Relaxed structures from a DFT study of a free-standing (-111) film of 5 cation layers cut from monoclinic (P21/c) HfO2; with 4 × (O replaced by NH) on each face per 44 Å² cell

They can include metastable forms, forms that only their symmetry keeps from distorting, and reference structures, such as a clean host or a free molecule. Many lattices were held, and may come from another functional. Learned potentials proposed many of the starting structures, and made any amorphous part.

A film (8 H, 20 Hf, 8 N and 32 O atoms), relaxed in r2SCAN+rVV10:
68
Lattice="6.6928 0 0 3.2212 6.5086 0 0 0 30.9" pbc="T T F"
H 8.196 5.06 6.999
H 1.722 3.442 7.13
H 5.859 3.47 7.132
H 0.221 0.216 7.186
N 8.503 4.324 7.627
N 5.581 3.506 8.111
N 0.352 0.192 8.2
O 7.231 6.489 8.823
Hf 3.673 4.508 8.859
O 3.383 2.419 8.959
Hf 5.357 1.564 9.072
Hf 2.114 0.841 9.351
Hf 7.022 4.485 9.453
O 7.294 2.282 9.858
N 5.172 5.368 10.046
O 8.972 4.715 10.33
O 5.119 1.796 11.035
O 2.349 1.139 11.434
O 6.882 4.183 11.659
Hf 7.074 2.024 11.968
O 0.191 0.002 12.152
Hf 5.348 5.58 12.179
Hf 8.809 4.944 12.387
O 4.033 4.026 12.453
Hf 3.84 2.016 12.673
O 7.306 6.349 12.953
O 1.886 2.922 13.183
O 5.763 2.179 13.527
O 5.142 5.975 14.218
O 9.042 5.195 14.58
O 3.614 1.786 14.793
Hf 7.057 6.102 15.108
O 6.88 4.079 15.27
Hf 2.114 3.199 15.363
Hf 5.583 2.515 15.538
O 0.818 1.635 15.63
Hf 3.862 6.12 15.793
O 4.084 3.928 16.108
O 5.348 0.519 16.321
O 5.777 6.248 16.683
O 1.934 3.535 17.374
O 5.811 2.792 17.718
O 3.612 5.874 17.947
Hf 3.857 3.698 18.228
O 3.664 1.688 18.447
Hf 5.581 0.77 18.514
Hf 2.349 0.135 18.721
O 7.506 5.713 18.749
Hf 7.316 3.69 18.932
O 0.816 1.532 19.242
O 5.348 4.575 19.467
O 2.578 3.917 19.866
O 5.417 1 20.571
N 2.525 0.347 20.855
O 7.096 3.433 21.042
Hf 0.675 1.23 21.447
Hf 5.583 4.873 21.55
Hf 2.34 4.151 21.829
O 4.313 3.297 21.943
Hf 4.024 1.207 22.042
O 3.687 5.735 22.077
N 7.346 5.523 22.701
N 2.116 2.209 22.79
N 5.887 1.39 23.273
H 7.475 5.498 23.716
H 1.837 2.245 23.769
H 5.975 2.271 23.771
H 6.193 0.654 23.901

A film (8 H, 20 Hf, 8 N and 32 O atoms), relaxed in r2SCAN+rVV10:
68
Lattice="6.6928 0 0 3.2212 6.5086 0 0 0 30.9" pbc="T T F"
H 8.17 5.079 7.021
H 0.286 0.17 7.137
H 8.357 3.447 7.106
H 5.745 3.52 7.116
N 8.485 4.317 7.612
N 5.55 3.584 8.114
N 0.386 0.093 8.152
O 3.37 2.372 8.768
Hf 3.638 4.471 8.8
Hf 5.406 1.558 9.049
O 7.262 6.446 8.973
Hf 2.092 0.904 9.323
Hf 7.051 4.416 9.455
N 7.293 2.274 9.8
O 5.124 5.345 10.051
O 2.336 4.632 10.326
O 5.065 1.831 10.999
O 2.372 1.077 11.41
O 6.86 4.248 11.63
Hf 7.073 2.034 11.881
O 0.187 0.007 12.108
Hf 5.342 5.602 12.217
O 4.036 4.047 12.447
Hf 8.809 4.953 12.366
Hf 3.843 2.027 12.645
O 7.315 6.361 12.965
O 1.885 2.927 13.126
O 5.753 2.207 13.488
O 5.143 5.969 14.205
O 9.05 5.195 14.559
O 3.608 1.789 14.776
Hf 7.071 6.111 15.096
Hf 2.116 3.198 15.331
O 6.884 4.088 15.25
Hf 5.587 2.521 15.493
O 0.816 1.635 15.586
Hf 3.857 6.124 15.783
O 4.09 3.933 16.083
O 5.354 0.523 16.298
O 5.774 6.263 16.661
O 1.94 3.522 17.344
O 5.816 2.788 17.693
O 3.612 5.872 17.925
Hf 3.863 3.693 18.2
O 3.67 1.686 18.437
Hf 5.584 0.772 18.494
Hf 2.352 0.131 18.7
O 7.509 5.709 18.714
Hf 7.321 3.687 18.904
O 0.82 1.528 19.22
O 5.352 4.573 19.44
O 2.581 3.919 19.837
O 5.423 0.986 20.551
N 2.53 0.341 20.833
O 7.1 3.428 21.015
Hf 0.68 1.224 21.425
Hf 5.588 4.867 21.525
Hf 2.344 4.147 21.8
O 4.317 3.289 21.911
Hf 4.027 1.2 22.019
O 3.693 5.728 22.056
N 7.35 5.516 22.678
N 2.12 2.205 22.765
N 5.891 1.386 23.251
H 1.842 2.245 23.744
H 5.98 2.268 23.748
H 7.48 5.488 23.692
H 6.198 0.651 23.879

A film (8 H, 20 Hf, 8 N and 32 O atoms), relaxed in r2SCAN+rVV10:
68
Lattice="6.6928 0 0 3.2212 6.5086 0 0 0 30.8" pbc="T T F"
H 8.161 5.067 6.996
H 0.275 0.163 7.114
H 8.347 3.435 7.081
H 5.737 3.506 7.092
N 8.475 4.306 7.587
N 0.377 0.084 8.129
N 5.541 3.574 8.09
O 3.361 2.362 8.745
Hf 3.629 4.462 8.774
Hf 5.397 1.548 9.029
O 7.255 6.436 8.952
Hf 2.083 0.895 9.3
Hf 7.042 4.405 9.43
N 7.284 2.264 9.778
O 5.115 5.335 10.025
O 2.328 4.621 10.299
O 5.056 1.824 10.978
O 2.363 1.069 11.386
O 6.852 4.239 11.605
Hf 7.064 2.025 11.861
O 3.4 6.506 12.085
Hf 5.334 5.594 12.19
Hf 8.802 4.941 12.337
O 4.028 4.04 12.421
Hf 3.832 2.022 12.624
O 7.311 6.353 12.935
O 1.876 2.92 13.101
O 5.744 2.201 13.47
O 5.14 5.962 14.175
O 9.04 5.188 14.532
O 3.597 1.78 14.753
Hf 7.072 6.105 15.056
O 6.881 4.083 15.232
Hf 2.108 3.19 15.326
Hf 5.581 2.519 15.474
O 0.808 1.626 15.568
Hf 3.839 6.114 15.743
O 4.092 3.929 16.047
O 5.342 0.522 16.268
O 5.77 6.256 16.624
O 1.945 3.509 17.33
O 5.813 2.79 17.699
O 3.6 5.865 17.865
Hf 3.857 3.688 18.175
O 3.661 1.67 18.379
Hf 5.58 0.769 18.463
Hf 2.354 0.116 18.61
O 7.51 5.712 18.715
Hf 7.317 3.684 18.939
O 0.836 1.47 19.195
O 5.325 4.641 19.413
O 2.633 3.885 19.821
O 5.36 1.089 20.501
O 2.573 0.375 20.774
N 7.097 3.445 21.022
Hf 0.646 1.304 21.37
Hf 5.605 4.814 21.5
Hf 2.292 4.162 21.771
O 3.655 5.782 21.847
Hf 4.059 1.248 22.026
O 4.327 3.347 22.056
N 2.147 2.136 22.71
N 7.311 5.625 22.671
N 5.906 1.404 23.213
H 1.951 2.204 23.708
H 6.033 2.274 23.719
H 7.413 5.545 23.685
H 6.22 0.642 23.804
